Relaxed surfaces of Zr3Ni (I-42m)

Miller indices refer to the conventional cell with roughly a = 10.6 Å, c = 5.7 Å. A slab's termination, or an adsorbate's site, needn't be the most stable one. Unless it was free, the lattice is the bulk crystal's, which may come from another functional.

A (110) slab (8 Ni and 24 Zr atoms), relaxed in r2SCAN:
32
Lattice="5.5757 0 0 2.7879 7.5094 0 0 0 28.6001" pbc="T T F"
Zr 4.478 0 7.633
Zr 2.967 2.827 7.984
Zr 5.755 4.683 7.984
Ni 5.578 2.231 8.452
Ni 2.79 5.279 8.452
Zr 1.707 0 8.826
Zr 4.012 1.438 10.509
Zr 1.34 3.007 10.524
Zr 4.128 4.502 10.524
Zr 6.8 6.072 10.509
Zr 1.347 0 11.911
Ni 5.485 2.17 12.74
Ni 2.697 5.339 12.74
Zr 2.667 2.689 13.271
Zr 5.455 4.82 13.271
Zr 4.119 0 13.613
Zr 1.331 0 14.987
Zr 5.455 2.689 15.329
Zr 2.667 4.82 15.329
Ni 2.697 2.17 15.861
Ni 5.485 5.339 15.861
Zr 4.135 0 16.689
Zr 1.225 1.438 18.091
Zr 4.128 3.007 18.076
Zr 6.916 4.502 18.076
Zr 4.012 6.072 18.091
Zr 4.495 0 19.775
Ni 2.79 2.231 20.148
Ni 5.578 5.279 20.148
Zr 5.755 2.827 20.616
Zr 2.967 4.683 20.616
Zr 1.69 0 20.967

A (001) slab (16 Ni and 48 Zr atoms), relaxed in r2SCAN:
64
Lattice="10.6199 0 0 0 10.6199 0 0 0 26.3159" pbc="T T F"
Zr 8.678 1.942 7.722
Zr 1.942 8.678 7.722
Zr 1.049 1.049 7.922
Zr 9.571 9.571 7.922
Ni 7.346 0.308 9.04
Zr 5.012 1.498 9.048
Ni 10.311 3.274 9.04
Zr 1.498 5.012 9.048
Zr 9.122 5.608 9.048
Ni 0.308 7.346 9.04
Zr 5.608 9.122 9.048
Ni 3.274 10.311 9.04
Zr 9.625 0.995 10.422
Zr 2.136 2.136 10.411
Zr 7.455 3.165 10.352
Zr 3.165 7.455 10.352
Zr 8.484 8.484 10.411
Zr 0.995 9.625 10.422
Zr 4.295 4.295 10.453
Zr 6.325 6.325 10.453
Zr 6.785 0.04 11.738
Ni 5.255 2.214 11.721
Zr 10.58 3.835 11.738
Ni 2.214 5.255 11.721
Ni 8.406 5.365 11.721
Zr 0.04 6.785 11.738
Ni 5.365 8.406 11.721
Zr 3.835 10.58 11.738
Zr 1.043 1.043 13.133
Zr 8.429 2.191 13.138
Zr 2.191 8.429 13.138
Zr 9.577 9.577 13.133
Zr 3.119 3.119 13.178
Zr 6.353 4.267 13.183
Zr 4.267 6.353 13.183
Zr 7.501 7.501 13.178
Ni 7.524 0.055 14.595
Zr 5.27 1.475 14.577
Ni 10.565 3.096 14.595
Zr 1.475 5.27 14.577
Zr 9.145 5.35 14.577
Ni 0.055 7.524 14.595
Zr 5.35 9.145 14.577
Ni 3.096 10.565 14.595
Zr 9.604 1.015 15.862
Zr 7.446 3.174 15.905
Zr 4.315 4.315 15.894
Zr 6.305 6.305 15.894
Zr 3.174 7.446 15.905
Zr 1.015 9.604 15.862
Zr 2.145 2.145 15.964
Zr 8.475 8.475 15.964
Zr 6.808 0.298 17.268
Ni 5.002 2.036 17.276
Zr 10.322 3.812 17.268
Ni 2.036 5.002 17.276
Ni 8.584 5.618 17.276
Zr 0.298 6.808 17.268
Ni 5.618 8.584 17.276
Zr 3.812 10.322 17.268
Zr 6.358 4.261 18.394
Zr 4.261 6.358 18.394
Zr 3.368 3.368 18.594
Zr 7.252 7.252 18.594

A (101) slab (12 Ni and 36 Zr atoms, net moment 3 μB), relaxed in r2SCAN with the first 18 atoms held:
48
Lattice="8.0102 0 0 0.9703 7.9512 0 0 0 29.1951" pbc="T T F"
Ni 7.889 6.985 11.822
Zr 1.484 2.683 12.437
Zr 4.474 3.961 12.575
Zr 4.302 0.932 13.056
Ni 6.919 3.187 13.267
Ni 4.002 6.482 13.267
Zr 1.464 5.512 13.478
Zr 6.447 5.708 13.959
Zr 7.108 0.57 14.098
Ni 3.032 2.684 14.713
Zr 1.815 0.238 15.051
Zr 0.494 3.313 15.48
Zr 5.477 2.861 15.736
Zr 3.504 5.09 15.736
Zr 5.632 7.862 15.991
Zr 8.524 6.178 16.421
Ni 5.949 5.267 16.758
Zr 7.554 0.965 17.373
Zr 3.32 4.082 7.702
Zr 6.29 5.624 7.843
Zr 6.183 2.512 8.143
Ni 0.901 4.934 8.392
Zr 3.497 7.164 8.479
Ni 5.038 0.18 8.574
Zr 8.405 7.37 9.125
Zr 0.941 2.328 9.258
Ni 4.932 4.306 9.626
Zr 3.692 1.891 10.113
Zr 2.454 5.031 10.505
Zr 7.407 4.546 10.821
Zr 5.456 6.751 10.831
Zr 6.579 1.641 11.041
Zr 2.483 7.881 11.388
Zr 2.539 2.237 17.483
Zr 3.315 7.147 17.992
Ni 2.08 4.743 18.201
Ni 5.026 1.434 18.294
Zr 7.549 3.821 18.444
Zr 4.562 3.998 18.877
Zr 6.086 6.82 19.085
Ni 1.058 1.103 19.683
Zr 0.867 6.571 19.737
Zr 6.647 1.715 20.446
Zr 3.453 1.129 20.489
Zr 1.625 3.555 20.56
Zr 3.583 6.089 20.878
Zr 6.587 4.677 21.2
Ni 4.242 3.468 21.345

A (112) slab (16 Ni and 48 Zr atoms, net moment 5.3 μB), relaxed in r2SCAN with the first 26 atoms held:
64
Lattice="8.0102 0 0 0 15.0188 0 0 0 24.9522" pbc="T T F"
Zr 4.661 0 10.607
Ni 2.061 5.311 11.102
Ni 2.061 9.708 11.102
Zr 6.138 7.509 11.216
Zr 2.533 2.702 11.277
Zr 2.533 12.316 11.277
Zr 7.554 1.449 11.567
Zr 7.534 4.464 11.62
Zr 7.534 10.555 11.62
Zr 7.554 13.569 11.567
Zr 4.506 4.807 12.01
Zr 4.506 10.212 12.01
Ni 4.979 2.199 12.185
Zr 0.845 7.509 12.225
Ni 4.979 12.82 12.185
Zr 2.361 0 12.727
Zr 3.691 7.509 13.221
Ni 1.091 2.199 13.716
Ni 1.091 12.82 13.716
Zr 5.167 0 13.83
Zr 1.563 4.807 13.891
Zr 1.563 10.212 13.891
Zr 6.564 3.045 14.233
Zr 6.583 6.06 14.18
Zr 6.583 8.959 14.18
Zr 6.564 11.973 14.233
Zr 4.244 0 7.666
Zr 5.615 7.509 8.177
Zr 7.034 0 8.748
Ni 3.116 2.082 8.755
Zr 3.236 4.717 8.778
Zr 3.236 10.302 8.778
Ni 3.116 12.937 8.755
Zr 0.566 2.988 9.004
Zr 0.566 12.031 9.004
Zr 0.198 6.077 9.201
Zr 0.198 8.942 9.201
Zr 5.499 2.717 9.457
Ni 5.628 5.368 9.492
Ni 5.628 9.651 9.492
Zr 5.499 12.302 9.457
Zr 1.759 0 9.68
Zr 3.25 7.509 10.15
Zr 3.532 2.702 14.59
Zr 3.532 12.317 14.59
Zr 7.917 0 14.754
Ni 4.005 5.332 14.854
Ni 4.005 9.686 14.854
Zr 1.511 7.509 15.264
Zr 2.793 0 15.965
Ni 0.091 5.084 16.229
Ni 0.091 9.935 16.229
Zr 4.533 7.509 16.331
Zr 0.721 2.599 16.419
Zr 0.721 12.419 16.419
Zr 5.512 1.46 16.572
Zr 5.512 13.558 16.572
Zr 5.648 4.517 16.79
Zr 5.648 10.501 16.79
Zr 2.457 5.139 17.029
Zr 2.457 9.879 17.029
Ni 3.224 2.656 17.128
Zr 7.394 7.509 17.088
Ni 3.224 12.363 17.128
